Relaxed crystal structures

Zr2AuIn2 (I4/mmm), relaxed in r2SCAN:
{"group": "I4/mmm", "cell": {"a": 3.215, "c": 20.848}, "sites": [["Zr", "4e", 0, 0, 0.4079], ["Au", "2a", 0, 0, 0], ["In", "4e", 0, 0, 0.193]]}

Zr2AuIn2 (Fdd2), relaxed in r2SCAN:
{"group": "Fdd2", "cell": {"a": 10.239, "b": 14.1, "c": 5.955}, "sites": [["Zr", "16b", 0.1763, 0.0532, 0], ["Au", "8a", 0, 0, 0.6505], ["In", "16b", 0.1802, 0.1378, 0.5022]]}

Zr2AuIn2 (I41/amd), relaxed in r2SCAN:
{"group": "I4_1/amd", "origin": 1, "cell": {"a": 4.411, "c": 23.37}, "sites": [["Au", "4a", 0, 0, 0], ["Zr", "8e", 0, 0, 0.1784], ["In", "8e", 0, 0, 0.3307]]}

Zr2AuIn2 (P4/m), relaxed in r2SCAN:
{"group": "P4/m", "cell": {"a": 7.005, "c": 4.293}, "sites": [["Au", "1a", 0, 0, 0], ["Au", "1d", 0.5, 0.5, 0.5], ["In", "4j", 0.2011, 0.398, 0], ["Zr", "4k", 0.2997, 0.1115, 0.5]]}

Zr2AuIn2 (P-4m2), relaxed in r2SCAN:
{"group": "P-4m2", "cell": {"a": 4.492, "c": 22.533}, "sites": [["Zr", "1a", 0, 0, 0], ["In", "1b", 0.5, 0.5, 0], ["Au", "2g", 0, 0.5, 0.0731], ["In", "2e", 0, 0, 0.146], ["Zr", "2f", 0.5, 0.5, 0.1465], ["Au", "2g", 0, 0.5, 0.7798], ["Zr", "2e", 0, 0, 0.2914], ["Zr", "2f", 0.5, 0.5, 0.3073], ["In", "2g", 0, 0.5, 0.3978], ["In", "2g", 0, 0.5, 0.6024], ["Zr", "1c", 0.5, 0.5, 0.5], ["In", "1d", 0, 0, 0.5]]}

Zr2AuIn2 (Pmm2), relaxed in r2SCAN:
{"group": "Pmm2", "cell": {"a": 4.518, "b": 4.507, "c": 22.04}, "sites": [["Zr", "1a", 0, 0, 0], ["In", "1d", 0.5, 0.5, 0.0001], ["Au", "1b", 0, 0.5, 0.0739], ["In", "1a", 0, 0, 0.1482], ["Zr", "1d", 0.5, 0.5, 0.1492], ["Au", "1c", 0.5, 0, 0.2222], ["Zr", "1a", 0, 0, 0.298], ["In", "1d", 0.5, 0.5, 0.3017], ["Zr", "1b", 0, 0.5, 0.4033], ["In", "1c", 0.5, 0, 0.4021], ["Zr", "1a", 0, 0, 0.5034], ["In", "1d", 0.5, 0.5, 0.5015], ["Zr", "1b", 0, 0.5, 0.5996], ["In", "1c", 0.5, 0, 0.6035], ["Zr", "1a", 0, 0, 0.7001], ["In", "1d", 0.5, 0.5, 0.7003], ["Au", "1b", 0, 0.5, 0.7774], ["In", "1a", 0, 0, 0.8514], ["Zr", "1d", 0.5, 0.5, 0.851], ["Au", "1c", 0.5, 0, 0.9255]]}

Zr2AuIn2 (P-4m2), relaxed in r2SCAN:
{"group": "P-4m2", "cell": {"a": 4.514, "c": 87.885}, "sites": [["Zr", "1a", 0, 0, 0], ["In", "1b", 0.5, 0.5, 0], ["Au", "2g", 0, 0.5, 0.0186], ["In", "2e", 0, 0, 0.0373], ["Zr", "2f", 0.5, 0.5, 0.0373], ["Au", "2g", 0, 0.5, 0.9441], ["Zr", "2e", 0, 0, 0.0746], ["In", "2f", 0.5, 0.5, 0.0746], ["Au", "2g", 0, 0.5, 0.0932], ["In", "2e", 0, 0, 0.1119], ["Zr", "2f", 0.5, 0.5, 0.1119], ["Au", "2g", 0, 0.5, 0.8695], ["Zr", "2e", 0, 0, 0.1492], ["In", "2f", 0.5, 0.5, 0.1492], ["Au", "2g", 0, 0.5, 0.1678], ["In", "2e", 0, 0, 0.1865], ["Zr", "2f", 0.5, 0.5, 0.1865], ["Au", "2g", 0, 0.5, 0.7949], ["Zr", "2e", 0, 0, 0.2238], ["In", "2f", 0.5, 0.5, 0.2238], ["Au", "2g", 0, 0.5, 0.2424], ["In", "2e", 0, 0, 0.2609], ["Zr", "2f", 0.5, 0.5, 0.2612], ["Au", "2g", 0, 0.5, 0.7205], ["Zr", "2e", 0, 0, 0.2984], ["In", "2f", 0.5, 0.5, 0.2994], ["Zr", "2g", 0, 0.5, 0.3249], ["In", "2g", 0, 0.5, 0.6755], ["Zr", "2e", 0, 0, 0.3499], ["In", "2f", 0.5, 0.5, 0.3496], ["Zr", "2g", 0, 0.5, 0.3747], ["In", "2g", 0, 0.5, 0.6254], ["Zr", "2e", 0, 0, 0.3995], ["In", "2f", 0.5, 0.5, 0.3995], ["Zr", "2g", 0, 0.5, 0.4243], ["In", "2g", 0, 0.5, 0.5756], ["Zr", "2e", 0, 0, 0.4492], ["In", "2f", 0.5, 0.5, 0.4493], ["Zr", "2g", 0, 0.5, 0.4738], ["In", "2g", 0, 0.5, 0.5253], ["Zr", "1d", 0, 0, 0.5], ["In", "1c", 0.5, 0.5, 0.5]]}

Zr2AuIn2 (P42/mmc), relaxed in r2SCAN:
{"group": "P4_2/mmc", "cell": {"a": 4.453, "c": 22.771}, "sites": [["Zr", "2e", 0, 0, 0.25], ["In", "2f", 0.5, 0.5, 0.25], ["Au", "4i", 0, 0.5, 0.177], ["In", "4g", 0, 0, 0.0988], ["Zr", "4h", 0.5, 0.5, 0.104], ["In", "2c", 0, 0.5, 0], ["Zr", "2d", 0, 0.5, 0.5]]}

Zr2AuIn2 (P-4m2), relaxed in r2SCAN:
{"group": "P-4m2", "cell": {"a": 4.484, "c": 27.09}, "sites": [["Au", "1a", 0, 0, 0], ["Zr", "2g", 0, 0.5, 0.0607], ["In", "2g", 0, 0.5, 0.9393], ["Au", "2f", 0.5, 0.5, 0.1212], ["In", "2g", 0, 0.5, 0.1841], ["Zr", "2g", 0, 0.5, 0.8146], ["Au", "2e", 0, 0, 0.2559], ["In", "2f", 0.5, 0.5, 0.2633], ["Zr", "2g", 0, 0.5, 0.3383], ["Zr", "2g", 0, 0.5, 0.662], ["In", "2e", 0, 0, 0.4185], ["In", "2f", 0.5, 0.5, 0.4193], ["Zr", "2g", 0, 0.5, 0.5003]]}

Zr2AuIn2 (Pmm2), relaxed in r2SCAN:
{"group": "Pmm2", "cell": {"a": 4.525, "b": 4.525, "c": 87.384}, "sites": [["Zr", "1a", 0, 0, 0], ["In", "1d", 0.5, 0.5, 0], ["Au", "1b", 0, 0.5, 0.0187], ["In", "1a", 0, 0, 0.0374], ["Zr", "1d", 0.5, 0.5, 0.0374], ["Au", "1c", 0.5, 0, 0.0561], ["Zr", "1a", 0, 0, 0.0748], ["In", "1d", 0.5, 0.5, 0.0748], ["Au", "1b", 0, 0.5, 0.0935], ["In", "1a", 0, 0, 0.1122], ["Zr", "1d", 0.5, 0.5, 0.1122], ["Au", "1c", 0.5, 0, 0.1309], ["Zr", "1a", 0, 0, 0.1496], ["In", "1d", 0.5, 0.5, 0.1496], ["Au", "1b", 0, 0.5, 0.1683], ["In", "1a", 0, 0, 0.187], ["Zr", "1d", 0.5, 0.5, 0.187], ["Au", "1c", 0.5, 0, 0.2057], ["Zr", "1a", 0, 0, 0.2244], ["In", "1d", 0.5, 0.5, 0.2245], ["Au", "1b", 0, 0.5, 0.2431], ["In", "1a", 0, 0, 0.2617], ["Zr", "1d", 0.5, 0.5, 0.262], ["Au", "1c", 0.5, 0, 0.2803], ["Zr", "1a", 0, 0, 0.2993], ["In", "1d", 0.5, 0.5, 0.3003], ["Zr", "1b", 0, 0.5, 0.326], ["In", "1c", 0.5, 0, 0.3256], ["Zr", "1a", 0, 0, 0.351], ["In", "1d", 0.5, 0.5, 0.3507], ["Zr", "1b", 0, 0.5, 0.3759], ["In", "1c", 0.5, 0, 0.3758], ["Zr", "1a", 0, 0, 0.4007], ["In", "1d", 0.5, 0.5, 0.4008], ["Zr", "1b", 0, 0.5, 0.4257], ["In", "1c", 0.5, 0, 0.4257], ["Zr", "1a", 0, 0, 0.4507], ["In", "1d", 0.5, 0.5, 0.4507], ["Zr", "1b", 0, 0.5, 0.4756], ["In", "1c", 0.5, 0, 0.4756], ["Zr", "1a", 0, 0, 0.5006], ["In", "1d", 0.5, 0.5, 0.5006], ["Zr", "1b", 0, 0.5, 0.5256], ["In", "1c", 0.5, 0, 0.5256], ["Zr", "1a", 0, 0, 0.5506], ["In", "1d", 0.5, 0.5, 0.5506], ["Zr", "1b", 0, 0.5, 0.5756], ["In", "1c", 0.5, 0, 0.5755], ["Zr", "1a", 0, 0, 0.6005], ["In", "1d", 0.5, 0.5, 0.6005], ["Zr", "1b", 0, 0.5, 0.6254], ["In", "1c", 0.5, 0, 0.6255], ["Zr", "1a", 0, 0, 0.6504], ["In", "1d", 0.5, 0.5, 0.6502], ["Zr", "1b", 0, 0.5, 0.6747], ["In", "1c", 0.5, 0, 0.6758], ["Zr", "1a", 0, 0, 0.7002], ["In", "1d", 0.5, 0.5, 0.7002], ["Au", "1b", 0, 0.5, 0.7196], ["In", "1a", 0, 0, 0.7382], ["Zr", "1d", 0.5, 0.5, 0.7381], ["Au", "1c", 0.5, 0, 0.7569], ["Zr", "1a", 0, 0, 0.7755], ["In", "1d", 0.5, 0.5, 0.7755], ["Au", "1b", 0, 0.5, 0.7942], ["In", "1a", 0, 0, 0.813], ["Zr", "1d", 0.5, 0.5, 0.813], ["Au", "1c", 0.5, 0, 0.8316], ["Zr", "1a", 0, 0, 0.8504], ["In", "1d", 0.5, 0.5, 0.8504], ["Au", "1b", 0, 0.5, 0.869], ["In", "1a", 0, 0, 0.8878], ["Zr", "1d", 0.5, 0.5, 0.8878], ["Au", "1c", 0.5, 0, 0.9065], ["Zr", "1a", 0, 0, 0.9252], ["In", "1d", 0.5, 0.5, 0.9252], ["Au", "1b", 0, 0.5, 0.9439], ["In", "1a", 0, 0, 0.9626], ["Zr", "1d", 0.5, 0.5, 0.9626], ["Au", "1c", 0.5, 0, 0.9813]]}

Zr2PtIn2 (I41/amd), relaxed in r2SCAN:
{"group": "I4_1/amd", "origin": 1, "cell": {"a": 4.405, "c": 22.903}, "sites": [["Pt", "4a", 0, 0, 0], ["In", "8e", 0, 0, 0.1713], ["Zr", "8e", 0, 0, 0.3176]]}

Zr2AuIn2 (Pbam), relaxed in r2SCAN:
{"group": "Pbam", "cell": {"a": 11.168, "b": 23.912, "c": 3.159}, "sites": [["Zr", "4g", 0.0531, 0.0605, 0], ["Zr", "4g", 0.0513, 0.2364, 0], ["Zr", "4g", 0.1502, 0.5521, 0], ["Zr", "4g", 0.203, 0.3631, 0], ["Au", "4h", 0.0697, 0.8554, 0.5], ["Au", "4h", 0.0733, 0.4512, 0.5], ["In", "4h", 0.0335, 0.6584, 0.5], ["In", "4h", 0.1793, 0.9677, 0.5], ["In", "4h", 0.2008, 0.1434, 0.5], ["In", "4h", 0.2092, 0.7576, 0.5]]}
